Relaxed surfaces of YI (P-6m2)

Miller indices refer to the conventional cell with roughly a = 3.8 Å, c = 4.6 Å. A slab's termination, or an adsorbate's site, needn't be the most stable one. Unless it was free, the lattice is the bulk crystal's, which may come from another functional.

A (0001) slab (6 I and 6 Y atoms), relaxed in r2SCAN:
12
Lattice="3.8856 0 0 0 6.73 0 0 0 28.7723" pbc="T T F"
I 1.943 5.485 7.73
Y 0 0.1 9.822
Y 1.943 3.327 9.922
I 1.943 5.637 12.112
I 0 2.257 12.181
Y 0 0.019 14.384
Y 1.943 3.384 14.389
I 1.943 5.622 16.592
I 0 2.272 16.66
Y 0 6.692 18.85
Y 1.943 3.465 18.95
I 0 2.12 21.042

A (10-11) slab (6 I and 6 Y atoms), relaxed in r2SCAN with the first 4 atoms held:
12
Lattice="3.8856 0 0 1.9428 5.6116 0 0 0 29.2133" pbc="T T F"
I 3.886 2.7 13.036
Y 1.943 5.17 13.485
I 1.943 0.682 15.729
Y 3.886 3.152 16.177
I 1.943 1.029 7.473
Y 3.886 3.372 8.273
I 1.943 4.719 10.35
Y 1.943 1.594 10.726
I 1.943 4.314 18.573
Y 1.943 1.227 18.793
Y 3.886 0.093 21.474
I 3.886 3.227 22.229

A (10-12) slab (8 I and 8 Y atoms), relaxed in r2SCAN with the first 6 atoms held:
16
Lattice="3.8856 0 0 0 8.0907 0 0 0 29.6194" pbc="T T F"
Y 0 4.985 12.631
I 0 0.007 13.253
Y 1.943 2.186 14.498
I 1.943 5.298 15.121
Y 0 7.478 16.366
I 0 2.499 16.989
I 1.943 0.723 7.523
Y 0 2.424 9.125
I 0 5.623 9.463
Y 1.943 7.802 10.721
I 1.943 2.806 11.468
Y 1.943 4.663 18.302
I 1.943 7.743 18.783
Y 0 1.816 20.134
I 0 4.954 20.898
Y 1.943 7.503 21.799

A (20-23) slab (14 I and 14 Y atoms), relaxed in r2SCAN with the first 14 atoms held:
28
Lattice="3.8856 0 0 1.9428 13.5121 0 0 0 30.7707" pbc="T T F"
Y 3.886 5.97 11.937
I 3.886 9.139 12.123
Y 1.943 11.469 13.055
I 3.886 1.126 13.242
Y 1.943 3.456 14.174
I 1.943 6.625 14.36
Y 3.886 8.955 15.292
I 3.886 12.124 15.479
Y 3.886 0.942 16.411
I 3.886 4.111 16.597
Y 1.943 6.441 17.529
I 1.943 9.61 17.715
Y 3.886 11.94 18.647
I 1.943 1.597 18.834
I 1.943 0.969 7.43
I 3.886 6.139 8.63
Y 3.886 2.868 8.786
I 1.943 11.616 9.82
Y 1.943 8.281 9.858
Y 1.943 0.429 10.77
I 1.943 3.625 11.046
Y 3.886 3.911 19.938
I 3.886 7.057 19.906
Y 1.943 9.423 20.897
I 1.943 12.599 21.282
Y 1.943 1.663 21.854
I 1.943 4.743 22.577
Y 3.886 7.333 22.937
